Relaxed structures: In0.625Ga0.375As0.875P0.125/In0.25Al0.75As on InP(001)

Each layer is strained to the substrate's lattice, and an alloy is one quasirandom cell.

A superlattice of the two layers (Al17As46Ga9In22P2), relaxed in r2SCAN:
96
Lattice="8.3226 0 0 0 8.3226 0 0 0 34.6664" pbc="T T T"
In 4.169 4.174 0.837
In 8.314 4.175 0.841
In 4.168 8.31 0.813
In 8.314 8.311 0.845
As 2.102 0.011 2.42
As 2.095 4.155 2.412
As 6.228 4.251 2.404
As 6.22 8.237 2.409
Ga 2.12 2.092 3.801
Ga 2.11 6.236 3.769
Ga 6.199 6.237 3.81
In 6.198 2.088 3.857
As 0.005 6.227 5.059
As 0.121 2.103 5.186
As 4.141 6.23 5.228
As 4.036 2.101 5.355
In 0.043 8.284 6.634
Ga 4.112 8.288 6.633
In 0.037 4.209 6.705
Ga 4.117 4.206 6.709
As 6.141 0.002 8.006
P 6.136 4.167 8.004
P 2.182 4.269 8.126
As 2.178 8.215 8.136
In 2.12 2.125 9.539
In 6.2 2.126 9.529
Ga 2.131 6.19 9.525
In 6.209 6.203 9.53
As 0.12 6.224 10.936
As 4.054 6.233 11.016
As -0.001 2.091 11.061
As 4.16 2.082 11.141
In 0.056 4.201 12.598
In 4.117 4.201 12.626
In 0.055 8.276 12.576
In 4.115 8.275 12.633
As 6.245 4.28 14.095
As 6.26 8.199 14.111
As 2.091 4.163 14.257
As 2.069 8.318 14.273
In 6.23 2.089 15.517
Ga 2.095 2.092 15.621
Ga 2.092 6.228 15.624
Ga 6.235 6.227 15.559
As 8.297 6.144 16.927
As 0.062 2.176 16.988
As 4.193 6.242 16.997
As 4.106 2.076 17.062
Al 4.184 4.172 18.385
Al 8.297 4.172 18.394
Al 4.187 8.308 18.394
In 8.285 8.305 18.399
As 2.079 4.181 19.672
As 6.237 4.153 19.817
As 2.177 8.307 19.762
As 6.136 0.008 19.91
Al 6.225 6.226 21.223
In 2.094 2.104 21.257
Al 6.223 2.097 21.259
In 2.094 6.221 21.287
As 4.259 2.09 22.745
As 8.223 2.081 22.717
As 4.286 6.231 22.72
As 8.197 6.241 22.693
Al 4.207 4.175 24.06
Al 8.27 4.176 24.054
Al 4.21 8.307 24.063
Al 8.273 8.308 24.057
As 2.087 4.259 25.321
As 2.08 8.225 25.346
As 6.242 0 25.484
As 6.228 4.161 25.46
In 2.104 2.094 26.812
Al 6.227 2.095 26.816
Al 2.099 6.227 26.803
Al 6.228 6.227 26.817
As 8.314 6.144 28.127
As 8.214 2.178 28.213
As 4.177 6.241 28.215
As 4.279 2.079 28.301
Al 4.211 4.177 29.617
Al 8.271 4.18 29.61
Al 4.218 8.306 29.621
In 8.263 8.302 29.617
As 2.178 0.011 30.944
As 2.076 4.153 30.852
As 6.244 4.18 31.077
As 6.141 8.309 31.17
In 2.092 6.219 32.442
In 2.092 2.106 32.476
Al 6.23 2.101 32.486
Al 6.23 6.225 32.503
As 4.261 2.098 33.938
As 8.225 2.082 33.928
As 4.238 6.224 33.915
As 8.247 6.243 33.905
